Relaxed structures from a DFT study of these cases:
- the reaction Hf* + F* + HBr(g) → HfBr* + HF(g) at a top Hf atom (originally bonded to 6 F) on HfF4(100)
- the reaction HfBr* + 3 F* → Hf vacancy + HfF3Br(g) at a top Hf atom (originally bonded to 6 F) on HfF4(100)
- the reaction Hf* + 4 F* → Hf vacancy + HfF4(g) at a top Hf atom (originally bonded to 6 F) on HfF4(100)
- the reaction Hf* + 4 F* + HBr(g) → Hf vacancy + HfF3Br(g) + HF(g) at a top Hf atom (originally bonded to 6 F) on HfF4(100)
- the etch reaction HfF4(s) + HBr(g) → HfF3Br(g) + HF(g) of bulk HfF4 (C2/c)
- the reaction Hf* + F* + SiBr4(g) → HfBr* + SiFBr3(g) at a top Hf atom (originally bonded to 6 F) on HfF4(100)
- the reaction Hf* + 4 F* + SiBr4(g) → Hf vacancy + HfF3Br(g) + SiFBr3(g) at a top Hf atom (originally bonded to 6 F) on HfF4(100)
- a top Hf atom (originally bonded to 6 F) carrying 1 Br (the surface has 1 F fewer) on HfF4(100)

They can include metastable forms and reference structures, such as a clean host or a free molecule. Learned potentials proposed many of the starting structures, and made any amorphous part.

A slab (BrF127Hf32), relaxed in r2SCAN+rVV10 with the first 54 atoms held:
160
Lattice="12.5099 0 0 -3.1301 12.1119 0 0 0 32.5" pbc="T T F"
F 6.862 3.337 6
F -0.847 4.198 6.009
F -0.958 9.393 6
F 3.844 10.254 6.009
F 12.185 1.041 6.611
F 3.534 3.062 6.595
F 4.365 7.097 6.611
F 8.224 9.118 6.595
F 9.27 5.714 6.898
F 1.45 11.769 6.898
F 7.005 0.626 7.086
F -0.815 6.682 7.086
F 9.272 3.13 7.294
F 1.452 9.186 7.294
Hf 7.364 2.529 7.61
Hf 10.753 4.718 7.566
Hf -0.456 8.585 7.61
Hf 2.933 10.774 7.566
F 1.586 2.205 8.095
F 6.276 8.261 8.095
F 4.196 5.037 8.199
F 8.885 11.093 8.199
F 5.468 2.561 8.308
F 10.158 8.617 8.308
F 11.482 2.902 8.389
F 3.661 8.958 8.389
Hf -0.117 1.059 8.47
Hf 3.429 3.119 8.461
Hf 4.573 7.115 8.47
Hf 8.118 9.175 8.461
F 7.421 4.031 8.985
F -0.319 5.206 9.028
F -0.399 10.087 8.985
F 4.371 11.262 9.028
F 1.973 4.347 9.243
F 6.662 10.404 9.243
F 10.512 0.708 9.254
F 3.602 1.217 9.28
F 8.157 1.512 9.276
F 6.129 6.044 9.302
F 2.691 6.764 9.254
F 8.292 7.274 9.28
F 0.337 7.568 9.277
F -1.691 12.1 9.302
F 9.638 5.04 9.384
F 1.818 11.096 9.384
F 0.243 1.979 10.409
F 4.248 3.604 10.396
Hf 7.881 5.522 10.368
Hf 1.084 5.927 10.354
F 4.932 8.034 10.41
F 8.938 9.661 10.396
Hf 0.06 11.578 10.368
Hf 5.774 11.983 10.354
F 7.153 0.308 11.405
F 6.285 4.601 11.413
F 2.779 5.4 11.415
F -0.666 6.365 11.408
F -1.535 10.656 11.411
F 7.469 11.456 11.415
F 4.663 0.394 11.501
F 2.288 0.923 11.52
F 9.438 1.511 11.52
F 8.66 3.917 11.469
F 0.611 4.204 11.455
F 9.353 6.449 11.501
F 6.978 6.979 11.52
F 1.617 7.566 11.521
F 0.84 9.971 11.466
F 5.301 10.259 11.455
F 0.002 0.391 12.346
Hf 0.915 2.272 12.334
Hf 4.385 4.428 12.311
F 4.692 6.447 12.346
Hf 5.605 8.327 12.334
Hf 9.075 10.484 12.31
F 2.783 3.084 12.368
F 7.473 9.14 12.367
F 5.167 2.573 12.734
F 11.424 2.577 12.708
F 3.605 8.632 12.708
F 9.856 8.628 12.735
Hf 5.963 0.712 13.106
F 7.554 2.067 13.09
Hf 9.432 2.869 13.131
F 10.331 4.756 13.077
Hf 10.651 6.768 13.109
F -0.267 8.123 13.098
Hf 1.612 8.924 13.129
F 2.513 10.812 13.073
F 0.899 3.61 13.94
F 5.699 4.764 13.925
F -0.209 5.776 13.922
F 5.59 9.664 13.94
F -2.117 10.819 13.919
F 4.483 11.832 13.919
F 4.017 0.524 13.989
F 9.741 0.986 14.026
F 1.603 1.218 14.035
F 8.087 4.176 14.034
F 3.178 4.914 13.974
F 8.702 6.575 13.987
F 1.921 7.043 14.028
F 6.292 7.274 14.036
F 0.271 10.238 14.024
F 7.87 10.969 13.973
F 6.085 1.439 15.028
F 10.197 3.207 15.046
F -1.745 7.489 15.035
F 2.375 9.263 15.043
Hf 1.43 5.269 15.074
Hf 7.152 5.69 15.092
Hf 6.119 11.323 15.071
Hf -0.664 11.744 15.086
F 8.31 0.777 16.137
F 2.333 3.685 16.057
F 0.486 6.833 16.139
F 7.026 9.743 16.059
F 6.741 3.93 16.197
F -0.164 4.434 16.16
F 8.907 5.225 16.201
F 5.371 6.015 16.175
F -1.071 9.977 16.185
F 4.528 10.487 16.158
F 1.088 11.28 16.198
F -2.44 12.052 16.166
F 10.582 0.031 16.449
F 2.808 1.17 16.415
F 7.507 7.231 16.411
F 2.761 6.089 16.454
Hf 6.881 2.014 16.97
F 4.869 2.418 17.047
Hf 10.463 4.122 16.979
Hf -0.94 8.07 16.973
Hf 2.643 10.176 16.977
F 11.519 2.288 17.127
F 3.704 8.342 17.124
F 9.558 8.494 17.062
F 8.798 2.901 17.242
F 0.978 8.956 17.242
F 6.201 0.077 17.339
F 10.885 6.135 17.349
Hf 12.016 0.46 17.83
Hf 4.19 6.516 17.842
Hf 2.929 2.685 17.87
Hf 7.61 8.742 17.876
F 4.106 4.511 18.103
F 8.774 10.576 18.153
F 5.95 7.331 18.346
F 1.259 1.274 18.363
F 1.592 3.864 18.545
F 6.27 9.922 18.544
F 6.847 2.214 18.83
F 10.552 4.029 18.844
F -0.967 8.271 18.834
F 2.72 10.104 18.844
F 11.08 0.749 19.424
F 3.668 1.953 19.433
F 8.338 7.996 19.438
Br 3 6.867 19.958

A slab (BrF127Hf32), relaxed in r2SCAN+rVV10 with the first 54 atoms held:
160
Lattice="12.5099 0 0 -3.1301 12.1119 0 0 0 32.5" pbc="T T F"
F 6.862 3.337 6
F -0.847 4.198 6.009
F -0.958 9.393 6
F 3.844 10.254 6.009
F 12.185 1.041 6.611
F 3.534 3.062 6.595
F 4.365 7.097 6.611
F 8.224 9.118 6.595
F 9.27 5.714 6.898
F 1.45 11.769 6.898
F 7.005 0.626 7.086
F -0.815 6.682 7.086
F 9.272 3.13 7.294
F 1.452 9.186 7.294
Hf 7.364 2.529 7.61
Hf 10.753 4.718 7.566
Hf -0.456 8.585 7.61
Hf 2.933 10.774 7.566
F 1.586 2.205 8.095
F 6.276 8.261 8.095
F 4.196 5.037 8.199
F 8.885 11.093 8.199
F 5.468 2.561 8.308
F 10.158 8.617 8.308
F 11.482 2.902 8.389
F 3.661 8.958 8.389
Hf -0.117 1.059 8.47
Hf 3.429 3.119 8.461
Hf 4.573 7.115 8.47
Hf 8.118 9.175 8.461
F 7.421 4.031 8.985
F -0.319 5.206 9.028
F -0.399 10.087 8.985
F 4.371 11.262 9.028
F 1.973 4.347 9.243
F 6.662 10.404 9.243
F 10.512 0.708 9.254
F 3.602 1.217 9.28
F 8.157 1.512 9.276
F 6.129 6.044 9.302
F 2.691 6.764 9.254
F 8.292 7.274 9.28
F 0.337 7.568 9.277
F -1.691 12.1 9.302
F 9.638 5.04 9.384
F 1.818 11.096 9.384
F 0.243 1.979 10.409
F 4.248 3.604 10.396
Hf 7.881 5.522 10.368
Hf 1.084 5.927 10.354
F 4.932 8.034 10.41
F 8.938 9.661 10.396
Hf 0.06 11.578 10.368
Hf 5.774 11.983 10.354
F 7.154 0.307 11.408
F 0.603 4.197 11.442
F 6.291 4.6 11.404
F 2.765 5.393 11.421
F -0.648 6.366 11.432
F -1.544 10.656 11.413
F 7.464 11.458 11.433
F 4.66 0.399 11.497
F 2.285 0.917 11.523
F 9.441 1.516 11.505
F 8.666 3.913 11.463
F 9.371 6.442 11.498
F 6.984 6.991 11.495
F 1.624 7.572 11.525
F 0.824 9.969 11.468
F 5.299 10.265 11.474
Hf 0.919 2.274 12.337
Hf 4.386 4.429 12.307
F 4.682 6.445 12.31
Hf 5.604 8.326 12.328
Hf 9.074 10.48 12.318
F 0 0.386 12.362
F 2.788 3.079 12.362
F 7.471 9.145 12.362
F 5.171 2.569 12.722
F 11.429 2.556 12.718
F 3.615 8.636 12.743
F 9.859 8.625 12.747
Hf 5.952 0.713 13.104
F 7.56 2.052 13.096
Hf 9.439 2.866 13.115
F 10.366 4.742 13.064
Hf 10.66 6.762 13.129
F -0.268 8.121 13.124
Hf 1.606 8.924 13.134
F 2.496 10.812 13.053
F 0.903 3.64 13.915
F 5.717 4.759 13.891
F 8.73 6.556 13.94
F -2.129 10.818 13.928
F 4.457 11.803 13.929
F 4.014 0.515 13.998
F 9.718 0.958 13.997
F 1.612 1.224 14.042
F 8.107 4.174 14.003
F 3.196 4.905 13.974
F -0.221 5.804 13.998
F 1.929 7.041 14.042
F 6.312 7.247 13.952
F 5.627 9.638 13.996
F 0.245 10.236 14.033
F 7.86 10.918 14.029
F 6.075 1.442 15.02
F 10.198 3.181 15.038
F 2.327 9.291 15.038
Hf 1.465 5.263 15.106
Hf 7.176 5.687 15.059
F -1.769 7.506 15.096
Hf 6.092 11.34 15.069
Hf -0.675 11.741 15.101
F 2.31 3.616 16.021
F 6.737 3.925 16.135
F 5.412 6.1 16.063
F 7.579 7.386 16.135
F -2.448 12.066 16.142
F 8.279 0.748 16.152
F -0.151 4.424 16.157
F 8.929 5.248 16.167
F 0.561 6.853 16.201
F -1.179 9.923 16.22
F 4.488 10.447 16.175
F 1.03 11.259 16.221
F 6.935 9.876 16.327
F 10.596 0.133 16.363
F 2.809 1.16 16.447
F 2.844 5.967 16.473
Hf 6.859 2.03 16.963
F 4.863 2.471 17.042
Hf 10.457 4.115 16.968
Hf -0.897 8.032 17.016
Hf 2.611 10.167 16.991
F 3.332 8.224 17.111
F 11.529 2.314 17.173
F 8.778 2.899 17.195
F 6.153 0.093 17.307
F -1.566 6.088 17.349
F 0.9 9.036 17.314
F 9.549 8.241 17.43
Hf 12.011 0.459 17.796
Hf 4.358 6.575 17.814
F 5.586 8.319 17.777
Hf 7.609 8.645 17.831
Hf 2.927 2.728 17.874
F 8.73 10.55 17.979
F 4.054 4.552 18.138
F 1.229 1.263 18.373
F 1.539 3.861 18.522
F 6.852 2.189 18.825
F 10.462 4.034 18.838
Br 6.945 6.047 18.81
F -0.87 8.134 18.89
F 2.83 10.123 18.85
F 10.995 0.614 19.363
F 3.635 1.931 19.421
F 3.644 6.889 19.512
F 7.44 9.07 19.647

A slab (BrF127Hf32), relaxed in r2SCAN+rVV10 with the first 54 atoms held:
160
Lattice="12.5099 0 0 -3.1301 12.1119 0 0 0 32.5" pbc="T T F"
F 6.862 3.337 6
F -0.847 4.198 6.009
F -0.958 9.393 6
F 3.844 10.254 6.009
F 12.185 1.041 6.611
F 3.534 3.062 6.595
F 4.365 7.097 6.611
F 8.224 9.118 6.595
F 9.27 5.714 6.898
F 1.45 11.769 6.898
F 7.005 0.626 7.086
F -0.815 6.682 7.086
F 9.272 3.13 7.294
F 1.452 9.186 7.294
Hf 7.364 2.529 7.61
Hf 10.753 4.718 7.566
Hf -0.456 8.585 7.61
Hf 2.933 10.774 7.566
F 1.586 2.205 8.095
F 6.276 8.261 8.095
F 4.196 5.037 8.199
F 8.885 11.093 8.199
F 5.468 2.561 8.308
F 10.158 8.617 8.308
F 11.482 2.902 8.389
F 3.661 8.958 8.389
Hf -0.117 1.059 8.47
Hf 3.429 3.119 8.461
Hf 4.573 7.115 8.47
Hf 8.118 9.175 8.461
F 7.421 4.031 8.985
F -0.319 5.206 9.028
F -0.399 10.087 8.985
F 4.371 11.262 9.028
F 1.973 4.347 9.243
F 6.662 10.404 9.243
F 10.512 0.708 9.254
F 3.602 1.217 9.28
F 8.157 1.512 9.276
F 6.129 6.044 9.302
F 2.691 6.764 9.254
F 8.292 7.274 9.28
F 0.337 7.568 9.277
F -1.691 12.1 9.302
F 9.638 5.04 9.384
F 1.818 11.096 9.384
F 0.243 1.979 10.409
F 4.248 3.604 10.396
Hf 7.881 5.522 10.368
Hf 1.084 5.927 10.354
F 4.932 8.034 10.41
F 8.938 9.661 10.396
Hf 0.06 11.578 10.368
Hf 5.774 11.983 10.354
F 7.154 0.312 11.411
F 6.285 4.602 11.42
F 2.785 5.404 11.41
F -0.678 6.357 11.394
F -1.536 10.651 11.407
F 7.472 11.459 11.411
F 4.669 0.398 11.498
F 2.286 0.914 11.519
F 9.424 1.511 11.527
F 8.658 3.918 11.469
F 0.612 4.207 11.458
F 9.34 6.45 11.513
F 6.974 6.979 11.521
F 1.625 7.573 11.506
F 0.844 9.983 11.478
F 5.303 10.261 11.458
Hf 0.911 2.265 12.331
F 2.776 3.079 12.345
Hf 4.384 4.427 12.312
Hf 5.607 8.329 12.337
Hf 9.078 10.484 12.307
F 0.001 0.39 12.35
F 4.691 6.449 12.358
F 7.474 9.143 12.363
F 11.412 2.582 12.699
F 3.611 8.638 12.701
F 9.847 8.629 12.739
F 5.161 2.574 12.752
F -0.268 8.127 13.043
Hf 5.963 0.708 13.11
F 7.546 2.077 13.116
Hf 9.421 2.88 13.139
F 10.32 4.763 13.086
Hf 10.651 6.774 13.104
Hf 1.619 8.914 13.129
F 2.511 10.809 13.088
F 0.879 3.582 13.938
F 5.682 4.782 13.947
F -0.205 5.773 13.89
F 5.61 9.665 13.949
F -2.098 10.809 13.915
F 4.491 11.83 13.915
F 4.008 0.499 13.968
F 9.748 0.996 14.022
F 1.618 1.212 14.026
F 8.074 4.211 14.036
F 3.158 4.882 13.953
F 8.719 6.599 14.046
F 1.903 7.033 14.001
F 6.297 7.281 14.049
F 7.882 10.98 13.966
F 0.282 10.189 14.068
F 6.057 1.416 15.04
F -1.674 7.51 15.014
F 2.43 9.233 15.043
F 10.163 3.219 15.06
Hf 1.411 5.245 15.05
Hf 7.129 5.707 15.124
Hf 6.137 11.335 15.068
Hf -0.652 11.736 15.085
F 8.299 0.793 16.12
F 2.29 3.671 16.073
F -0.207 4.446 16.126
F 7.097 9.794 16.077
F -2.446 12.091 16.131
F 6.723 3.921 16.19
F 8.865 5.252 16.248
F 5.371 6.039 16.232
F 0.515 6.803 16.153
F -1.044 10.016 16.237
F 4.568 10.493 16.164
F 1.137 11.271 16.177
F 2.811 6.083 16.302
F 10.578 0.092 16.434
F 2.828 1.149 16.414
F 7.447 7.265 16.491
Hf 6.869 2.012 16.977
Hf 10.438 4.148 16.989
Hf -0.892 8.076 16.959
F 9.603 8.499 16.956
Hf 2.686 10.164 16.968
F 4.858 2.423 17.082
F 11.531 2.34 17.153
F 8.787 2.909 17.249
F 3.817 8.344 17.162
F 1.026 8.937 17.213
F 10.882 6.158 17.338
F 6.221 0.063 17.357
Hf 12.02 0.5 17.806
Hf 2.889 2.643 17.887
Hf 4.062 6.461 17.859
Hf 7.742 8.786 17.887
F 8.825 10.62 18.087
F 3.956 4.471 18.155
F 1.29 1.199 18.378
F 1.483 3.76 18.535
F 6.286 9.838 18.526
F 6.855 2.197 18.839
F -0.95 8.293 18.813
F 2.746 10.065 18.835
F 10.513 4.072 18.856
F 2.7 6.749 19.11
Br 6.161 6.776 19.288
F 11.077 0.732 19.405
F 8.683 8.322 19.45
F 3.639 1.939 19.457

A slab (BrF127Hf32), relaxed in r2SCAN+rVV10 with the first 54 atoms held:
160
Lattice="12.5099 0 0 -3.1301 12.1119 0 0 0 32.5" pbc="T T F"
F 6.862 3.337 6
F -0.847 4.198 6.009
F -0.958 9.393 6
F 3.844 10.254 6.009
F 12.185 1.041 6.611
F 3.534 3.062 6.595
F 4.365 7.097 6.611
F 8.224 9.118 6.595
F 9.27 5.714 6.898
F 1.45 11.769 6.898
F 7.005 0.626 7.086
F -0.815 6.682 7.086
F 9.272 3.13 7.294
F 1.452 9.186 7.294
Hf 7.364 2.529 7.61
Hf 10.753 4.718 7.566
Hf -0.456 8.585 7.61
Hf 2.933 10.774 7.566
F 1.586 2.205 8.095
F 6.276 8.261 8.095
F 4.196 5.037 8.199
F 8.885 11.093 8.199
F 5.468 2.561 8.308
F 10.158 8.617 8.308
F 11.482 2.902 8.389
F 3.661 8.958 8.389
Hf -0.117 1.059 8.47
Hf 3.429 3.119 8.461
Hf 4.573 7.115 8.47
Hf 8.118 9.175 8.461
F 7.421 4.031 8.985
F -0.319 5.206 9.028
F -0.399 10.087 8.985
F 4.371 11.262 9.028
F 1.973 4.347 9.243
F 6.662 10.404 9.243
F 10.512 0.708 9.254
F 3.602 1.217 9.28
F 8.157 1.512 9.276
F 6.129 6.044 9.302
F 2.691 6.764 9.254
F 8.292 7.274 9.28
F 0.337 7.568 9.277
F -1.691 12.1 9.302
F 9.638 5.04 9.384
F 1.818 11.096 9.384
F 0.243 1.979 10.409
F 4.248 3.604 10.396
Hf 7.881 5.522 10.368
Hf 1.084 5.927 10.354
F 4.932 8.034 10.41
F 8.938 9.661 10.396
Hf 0.06 11.578 10.368
Hf 5.774 11.983 10.354
F 7.16 0.306 11.424
F 6.28 4.603 11.408
F 2.768 5.397 11.439
F -0.66 6.366 11.417
F 0.849 9.956 11.437
F 5.305 10.261 11.446
F -1.529 10.658 11.425
F 7.476 11.46 11.404
F 4.666 0.39 11.501
F 2.288 0.922 11.522
F 9.436 1.51 11.526
F 8.661 3.912 11.456
F 0.603 4.2 11.459
F 9.35 6.446 11.511
F 6.976 6.982 11.509
F 1.626 7.565 11.505
F 0.008 0.392 12.349
Hf 0.911 2.275 12.339
Hf 4.384 4.428 12.32
Hf 5.608 8.327 12.328
Hf 9.073 10.484 12.306
F 2.778 3.082 12.359
F 4.682 6.448 12.357
F 7.478 9.142 12.364
F 5.163 2.57 12.724
F 11.423 2.566 12.74
F 3.607 8.63 12.692
F 9.874 8.635 12.735
Hf 5.961 0.717 13.112
F 7.546 2.075 13.1
Hf 9.418 2.883 13.13
F 10.347 4.753 13.066
Hf 10.65 6.766 13.124
F -0.25 8.103 13.112
Hf 1.62 8.913 13.104
F 2.517 10.809 13.059
F 5.7 4.768 13.907
F 5.568 9.692 13.912
F 0.24 10.259 13.917
F -2.158 10.828 13.95
F 7.852 10.989 13.946
F 4.038 0.528 13.982
F 9.714 0.989 14.032
F 1.627 1.21 14.038
F 0.908 3.606 13.96
F 8.083 4.222 13.995
F 3.184 4.826 14.041
F -0.209 5.775 13.953
F 8.723 6.598 14.008
F 1.942 6.998 14.007
F 6.32 7.302 14.008
F 4.438 11.85 13.988
F 6.069 1.508 15.042
F 2.32 9.235 15.01
Hf -0.634 11.708 15.044
F 10.133 3.22 15.057
Hf 1.435 5.275 15.1
Hf 7.132 5.72 15.111
F -1.721 7.485 15.051
Hf 6.115 11.315 15.067
F 7.049 9.719 15.979
F 5.328 6.083 16.065
F -1.079 9.954 16.135
F 1.093 11.197 16.128
F 0.821 0.021 16.24
F 8.36 0.786 16.179
F 2.096 3.597 16.227
F 6.76 3.917 16.152
F -0.222 4.454 16.165
F 8.891 5.237 16.206
F 0.519 6.833 16.182
F 4.557 10.463 16.18
F 2.985 1.135 16.369
F 7.504 7.224 16.442
F 7.505 12.099 16.422
F 2.819 5.965 16.464
Hf 6.924 2.016 16.961
Hf 10.428 4.149 16.98
Hf -0.948 8.074 16.991
Hf 2.658 10.116 16.977
F 11.387 2.27 17.069
F 4.889 2.607 17.119
F 3.58 8.292 17.087
F 9.545 8.488 17.055
F 6.158 0.095 17.219
F 8.772 2.932 17.323
F 0.942 8.975 17.288
F 10.871 6.151 17.373
Hf 12.023 0.494 17.79
Hf 3.022 2.57 17.809
Hf 4.289 6.436 17.92
Hf 7.607 8.842 17.854
F 8.985 10.635 18.103
F 1.16 1.7 18.213
F 5.807 7.827 18.157
F 3.257 4.433 18.387
F 5.658 5.257 18.517
F 6.528 10.312 18.461
F 6.819 2.072 18.825
F 10.667 4.024 18.837
F -1.013 8.289 18.85
F 2.727 10.201 18.84
F 3.533 1.682 19.379
F 8.263 8.083 19.441
F 11.332 0.786 19.5
Br 3.064 7.057 19.987
